Relaxed crystal structures

MnB (Cmcm), relaxed in PBEsol:
{"group": "Cmcm", "cell": {"a": 2.912, "b": 7.532, "c": 2.936}, "sites": [["Mn", "4c", 0, 0.1423, 0.25], ["B", "4c", 0, 0.4308, 0.25]]}

Mn4AuB4 (Immm), relaxed in PBEsol:
{"group": "Immm", "cell": {"a": 2.875, "b": 19.107, "c": 2.974}, "sites": [["Mn", "4g", 0, 0.4027, 0], ["Mn", "4h", 0, 0.2075, 0.5], ["B", "4g", 0, 0.1247, 0], ["B", "4h", 0, 0.3216, 0.5], ["Au", "2a", 0, 0, 0]]}

Mn6ZnB6 (Cmmm), relaxed in PBEsol:
{"group": "Cmmm", "cell": {"a": 2.912, "b": 25.925, "c": 2.887}, "sites": [["Mn", "4j", 0, 0.4372, 0.5], ["Mn", "4j", 0, 0.1458, 0.5], ["Mn", "4i", 0, 0.2916, 0], ["B", "4i", 0, 0.0852, 0], ["B", "4i", 0, 0.3759, 0], ["B", "4j", 0, 0.2297, 0.5], ["Zn", "2a", 0, 0, 0]]}

Mn3ZnB4 (Pmmm), relaxed in PBEsol:
{"group": "Pmmm", "cell": {"a": 2.93, "b": 2.804, "c": 8.135}, "sites": [["Mn", "2t", 0.5, 0.5, 0.2019], ["Mn", "1g", 0, 0.5, 0.5], ["B", "2q", 0, 0, 0.2773], ["B", "2s", 0.5, 0, 0.3925], ["Zn", "1a", 0, 0, 0]]}

Mn3ZnB4 (Pmmm), relaxed in r2SCAN:
{"group": "Pmmm", "cell": {"a": 2.981, "b": 2.985, "c": 8.149}, "sites": [["Mn", "2t", 0.5, 0.5, 0.1998], ["Mn", "1g", 0, 0.5, 0.5], ["B", "2q", 0, 0, 0.2798], ["B", "2s", 0.5, 0, 0.3926], ["Zn", "1a", 0, 0, 0]]}
